Relaxed structures from a DFT study of Ti(OiPr)4 adsorbed on a free monolayer of h-BN

They can include metastable forms and reference structures, such as a clean host or a free molecule. Learned potentials proposed many of the starting structures, and made any amorphous part.

A slab (B25C12H28N25O4Ti), relaxed in r2SCAN+rVV10 with the first atom held:
95
Lattice="12.5026 0 0 -6.2513 10.8276 0 0 0 24" pbc="T T F"
B 0 1.444 5.028
N 1.253 0.721 5.047
N 8.756 0.722 5.049
N 11.256 0.72 4.997
B 7.508 1.445 5.035
B 10.008 1.444 5.039
N 0.003 2.887 5.037
N 5.004 2.887 5.046
N 7.504 2.887 4.994
N 10.006 2.887 5.038
B -1.248 3.608 5.038
B 6.257 3.608 5.022
B 8.755 3.606 5.03
N -1.247 5.053 5.023
N 6.255 5.052 5.042
N 8.755 5.052 5.028
B -2.497 5.772 5.03
B 0.003 5.773 5.049
B 7.506 5.773 5.04
N -2.497 7.218 5.049
N 6.255 9.383 5.045
B 5.004 10.108 5.03
N 3.754 0.721 5.074
N 6.255 0.722 5.062
B 2.503 1.443 5.063
B 5.005 1.443 5.059
N 2.504 2.887 5.066
B 1.252 3.608 5.056
B 3.754 3.609 5.062
N 1.254 5.053 5.063
N 3.754 5.052 5.069
B 2.503 5.774 5.073
B 5.005 5.774 5.061
N 0.003 7.218 5.068
N 2.504 7.218 5.081
N 5.005 7.218 5.067
N 7.505 7.217 5.054
B -3.747 7.939 5.057
B -1.247 7.94 5.064
B 1.254 7.941 5.08
B 3.754 7.941 5.072
B 6.255 7.94 5.056
N -3.747 9.383 5.069
N -1.247 9.384 5.082
N 1.254 9.384 5.084
N 3.754 9.384 5.06
B -4.998 10.106 5.05
B -2.497 10.105 5.075
B 0.004 10.107 5.078
B 2.505 10.108 5.066
H 12.32 0.09 7.44
H 6.477 2.628 7.49
H -1.286 6.259 7.456
H 8.759 5.866 7.721
H 1.066 2.219 7.803
H 7.587 0.435 7.895
O 11.037 1.546 8.009
O 8.406 2.928 8.027
C -0.377 0.702 8.33
C 7.108 2.483 8.377
O -1.587 4.503 8.423
C -1.697 5.913 8.413
H -3.246 7.421 8.412
C -3.153 6.337 8.508
C 0.861 1.534 8.628
C 7.143 1.001 8.716
Ti 10.086 2.926 8.703
H 1.733 0.892 8.773
H 6.135 0.621 8.896
H 6.55 4.384 9.228
H 4.612 10.025 9.22
H 0.709 2.125 9.536
C 6.559 3.33 9.512
H 8.934 6.037 9.475
H 0.176 6.138 9.46
C -0.854 6.489 9.538
H -0.854 7.58 9.493
C 5.499 10.607 9.477
H 7.744 0.837 9.616
H 6.316 9.917 9.699
H 5.539 3.029 9.761
H 11.53 0.364 10.374
H 7.185 3.213 10.401
O 9.969 2.694 10.48
H -1.256 6.182 10.506
H -0.362 3.951 11.288
C 10.174 3.211 11.778
H 9.719 4.212 11.82
H -0.374 2.345 12.039
C -0.839 3.334 12.051
H 8.413 2.228 12.55
H 9.911 1.305 12.738
C 9.477 2.306 12.778
H -0.662 3.788 13.028
H 9.588 2.694 13.792

A slab (B25C12H28N25O4Ti), relaxed in r2SCAN+rVV10 with the first atom held:
95
Lattice="12.5026 0 0 -6.2513 10.8276 0 0 0 24" pbc="T T F"
B 0 1.444 5.028
N 1.251 0.722 5.026
N 3.751 0.722 5.007
N 6.252 0.723 5.029
N 8.753 0.722 4.999
N 11.253 0.722 5.022
B 2.503 1.443 5.024
B 5.003 1.441 5.037
B 7.502 1.441 5.032
B 10 1.443 5.007
N 0 2.888 5.042
N 2.501 2.887 5.05
N 5.002 2.887 5.048
N 7.503 2.888 5.035
N 10.003 2.888 5.013
B -1.25 3.61 5.037
B 6.252 3.607 5.038
B 8.752 3.609 5.021
N 6.252 5.053 5.033
N 8.752 5.053 5.03
B -2.5 5.776 5.044
B 7.502 5.775 5.033
N -2.5 7.219 5.045
N 7.502 7.218 5.04
B -3.75 7.94 5.03
B 6.252 7.94 5.048
N -3.751 9.384 5.01
N -1.25 9.384 5.031
N 6.252 9.384 5.039
B -5 10.105 5.021
B -2.497 10.106 5.012
B 0 10.108 5.05
B 2.498 10.107 5.039
B 5.001 10.106 5.036
B 1.251 3.61 5.058
B 3.752 3.608 5.055
N -1.25 5.053 5.055
N 1.251 5.053 5.077
N 3.752 5.053 5.072
B 0 5.776 5.071
B 2.501 5.776 5.08
B 5.002 5.775 5.056
N 0 7.219 5.074
N 2.501 7.219 5.083
N 5.001 7.218 5.067
B -1.249 7.943 5.051
B 1.25 7.943 5.075
B 3.75 7.941 5.071
N 1.25 9.385 5.056
N 3.751 9.385 5.054
H -3.127 10.305 7.422
H 9.701 0.164 7.462
H 5.239 4.187 7.506
H 7.705 4.515 7.687
H 9.419 2.607 7.798
H 2.957 1.918 7.899
O 4.906 0.164 8.096
O 7.816 0.535 8.1
H 6.826 5.992 8.114
C -2.71 10.717 8.35
C 9.206 0.538 8.369
C 7.024 4.96 8.413
C 5.731 4.166 8.487
C 9.685 1.957 8.632
C 2.798 1.173 8.683
H 1.725 0.988 8.773
H 10.769 1.985 8.759
O 6.024 2.821 8.785
Ti 6.269 1.054 8.896
H -2.3 8.758 9.151
H 4.496 5.751 9.27
H 2.913 9.414 9.282
H 7.517 4.968 9.389
C -2.834 9.665 9.439
H 9.218 2.353 9.539
C 4.771 4.725 9.523
C 3.27 10.418 9.514
H 3.159 1.585 9.629
H 3.861 4.125 9.565
H -3.882 9.412 9.612
H 4.347 10.374 9.689
H -2.402 10.036 10.371
H 2.778 10.753 10.43
H 5.237 4.726 10.511
O 6.318 0.648 10.651
H 7.14 3.056 11.464
H 4.64 2.495 11.621
H 8.332 1.831 11.932
C 6.281 1.15 11.971
C 7.339 2.228 12.148
H 4.145 0.878 12.152
C 4.887 1.666 12.288
H 6.512 0.307 12.635
H 7.336 2.61 13.171
H 4.83 2.02 13.319

A slab (B25C12H28N25O4Ti), relaxed in r2SCAN+rVV10 with the first atom held:
95
Lattice="12.5026 0 0 -6.2513 10.8276 0 0 0 24" pbc="T T F"
B 0 1.444 5.028
N 2.503 7.217 4.948
N -1.25 9.384 4.945
N 1.251 0.722 5.031
N 3.752 0.722 5.008
N 6.253 0.722 4.993
N 8.754 0.724 4.952
N 11.253 0.723 5.017
B 2.502 1.443 5.023
B 5.004 1.442 5.009
B 7.504 1.441 4.983
B 10.002 1.442 4.988
N 0.001 2.888 5.024
N 2.502 2.888 5.023
N 5.003 2.887 5.025
N 7.503 2.887 5.008
N 10.004 2.888 5.004
B -1.249 3.61 5.014
B 1.252 3.61 5.011
B 3.753 3.609 5.017
B 6.253 3.609 5.021
B 8.753 3.609 5.009
N -1.249 5.054 5.009
N 1.252 5.053 4.984
N 3.752 5.053 5
N 6.253 5.053 5.028
N 8.753 5.054 5.023
B -2.499 5.776 5.008
B 0.002 5.777 4.986
B 2.502 5.777 4.972
B 5.002 5.775 5.011
B 7.503 5.775 5.025
N -2.499 7.22 4.992
N 0.002 7.219 4.974
N 5.002 7.219 5.013
N 7.503 7.219 5.025
B -3.749 7.941 5.002
B -1.247 7.943 4.968
B 1.254 7.941 4.979
B 3.749 7.942 4.989
B 6.252 7.941 5.023
N -3.75 9.384 5
N 1.252 9.384 4.991
N 3.752 9.384 4.999
N 6.252 9.384 5.028
B -5.001 10.106 5.021
B -2.497 10.106 4.98
B 0.001 10.104 4.986
B 2.501 10.107 4.993
B 4.999 10.105 5.018
H 8.874 1.865 7.426
H 3.567 6.555 7.431
H -2.317 8.88 7.405
H -0.993 6.781 7.691
H 6.418 1.729 7.818
H 1.426 5.339 7.783
O 2.139 7.855 8.035
O -0.445 9.337 8.026
O 2.134 10.807 7.977
C 8.484 1.35 8.314
C 2.964 6.75 8.329
C -1.693 8.732 8.297
C -1.52 7.239 8.53
C 7.111 1.916 8.64
C 2.106 5.529 8.615
H -2.49 6.748 8.641
Ti 1.275 9.332 8.598
H 7.166 2.994 8.81
H 2.73 4.645 8.761
H 10.448 1.117 9.173
H 4.491 7.973 9.238
H -2.451 10.499 9.272
H -0.936 7.065 9.439
H 6.711 1.442 9.542
C 9.476 1.527 9.451
H 1.511 5.691 9.518
C 3.903 7.085 9.477
C -2.356 9.431 9.472
H 9.6 2.584 9.695
H 4.587 6.256 9.669
H -3.35 9.019 9.656
H 9.12 1.001 10.341
H 3.33 7.283 10.386
H -1.75 9.3 10.372
O 1.276 9.362 10.379
H 1.19 7.108 11.739
C 1.347 9.262 11.78
H -0.35 7.949 11.973
H 7.402 0.567 12.066
H 2.412 9.256 12.055
H -0.377 10.502 12.131
C 0.711 7.956 12.229
C 0.679 10.473 12.408
H 0.808 7.833 13.31
H 0.752 10.43 13.496

A slab (B25C12H28N25O4Ti), relaxed in r2SCAN+rVV10 with the first atom held:
95
Lattice="12.5026 0 0 -6.2513 10.8276 0 0 0 24" pbc="T T F"
B 0 1.444 5.028
N 3.752 0.723 5.047
N 6.252 0.723 5.013
N 8.754 0.724 5.017
N 11.254 0.723 5.008
B 2.502 1.444 5.049
B 5.004 1.443 5.021
B 7.504 1.444 5.029
B 10.003 1.444 5.011
N 0.001 2.889 5.025
N 2.502 2.888 5.047
N 5.002 2.889 5.022
N 7.503 2.889 5.011
N 10.003 2.889 5.002
B -1.25 3.609 5.016
B 1.251 3.61 5.042
B 3.753 3.61 5.038
B 6.255 3.609 5.024
B 8.752 3.608 5.013
N -1.249 5.054 5.035
N 3.752 5.054 5.045
N 6.253 5.054 5.039
N 8.753 5.054 5.033
B -2.499 5.776 5.042
B 5.003 5.776 5.039
B 7.503 5.776 5.042
N 2.502 7.22 5.047
N 5.003 7.22 5.031
B 3.751 7.944 5.018
B 6.252 7.942 5.037
N 3.753 9.384 4.986
N 6.252 9.385 5.031
B 0.004 10.108 5.043
B 2.504 10.109 5.031
B 5 10.107 5.007
N 1.252 0.723 5.05
N 1.251 5.054 5.054
B 0.001 5.776 5.054
B 2.502 5.777 5.051
N -2.499 7.22 5.066
N 0.002 7.22 5.07
N 7.503 7.22 5.054
B -3.749 7.941 5.063
B -1.248 7.942 5.067
B 1.252 7.944 5.059
N -3.749 9.385 5.068
N -1.248 9.385 5.061
N 1.252 9.386 5.051
B -5 10.107 5.051
B -2.498 10.107 5.059
H 9.896 4.159 7.446
H 5.475 1.775 7.488
H 4.649 8.791 7.451
H -0.177 3.636 7.703
H 12.281 0.025 7.763
H -0.51 10.155 7.863
O 7.388 1.368 8.006
O 3.462 10.33 8.016
C 4.508 9.429 8.334
C 6.019 1.407 8.367
C 10.296 3.817 8.41
H -0.577 5.234 8.358
O 10.147 2.412 8.462
C -0.729 4.159 8.485
C 5.8 10.188 8.597
C 5.538 0.004 8.696
Ti 9.018 1.029 8.716
H 6.634 9.494 8.73
H -1.788 10.826 8.891
H 6.137 3.38 9.232
H 3.171 8.023 9.275
C 5.798 2.381 9.512
H -0.322 3.86 9.454
H 8.445 4.183 9.462
C 9.497 4.471 9.526
H -2.942 5.559 9.457
C 4.098 8.551 9.505
H 5.707 10.796 9.502
H -0.194 10.456 9.582
H 4.874 7.814 9.723
H 4.739 2.439 9.769
H 6.354 2.055 10.395
H 3.934 9.164 10.394
O 8.826 0.824 10.489
H 9.886 4.163 10.5
H 11.056 1.993 11.253
C 9.077 1.322 11.787
H 8.657 2.336 11.847
H 11.006 0.389 12.004
C 10.576 1.393 12.028
H 7.299 0.395 12.586
H 2.516 10.245 12.741
C 8.369 0.433 12.795
H 10.791 1.839 13.001
H 8.513 0.811 13.809

The free adsorbate (C12H28O4Ti), relaxed in r2SCAN+rVV10:
45
C12H28O4Ti
Ti -0.065 -0.31 -0.796
C -0.768 -0.956 3.263
C -0.081 -0.081 2.229
C 1.387 0.149 2.543
O -0.204 -0.7 0.961
H -1.814 -1.113 2.997
H -0.275 -1.929 3.311
H -0.725 -0.493 4.25
H -0.592 0.893 2.187
H 1.914 -0.807 2.58
H 1.845 0.772 1.774
H 1.504 0.646 3.508
C -3.358 -1.864 -0.766
C -3.071 -0.438 -1.204
C -3.438 0.574 -0.13
O -1.705 -0.313 -1.55
H -3.065 -2.568 -1.545
H -2.79 -2.093 0.14
H -4.42 -1.999 -0.554
H -3.645 -0.218 -2.115
H -3.211 1.587 -0.465
H -4.501 0.517 0.11
H -2.867 0.37 0.78
C 2.126 -3.278 -0.434
C 2.229 -2.159 -1.458
C 3.272 -1.122 -1.068
O 0.963 -1.551 -1.623
H 3.083 -3.792 -0.324
H 1.834 -2.867 0.535
H 1.372 -4.004 -0.74
H 2.501 -2.587 -2.432
H 3.033 -0.699 -0.089
H 3.295 -0.31 -1.796
H 4.264 -1.573 -1.014
C 1.584 3.449 -0.329
C 0.75 2.659 -1.322
C -0.655 3.217 -1.472
O 0.694 1.315 -0.898
H 1.688 4.487 -0.652
H 2.579 3.013 -0.234
H 1.105 3.436 0.652
H 1.249 2.674 -2.301
H -0.627 4.238 -1.856
H -1.24 2.6 -2.155
H -1.155 3.225 -0.5
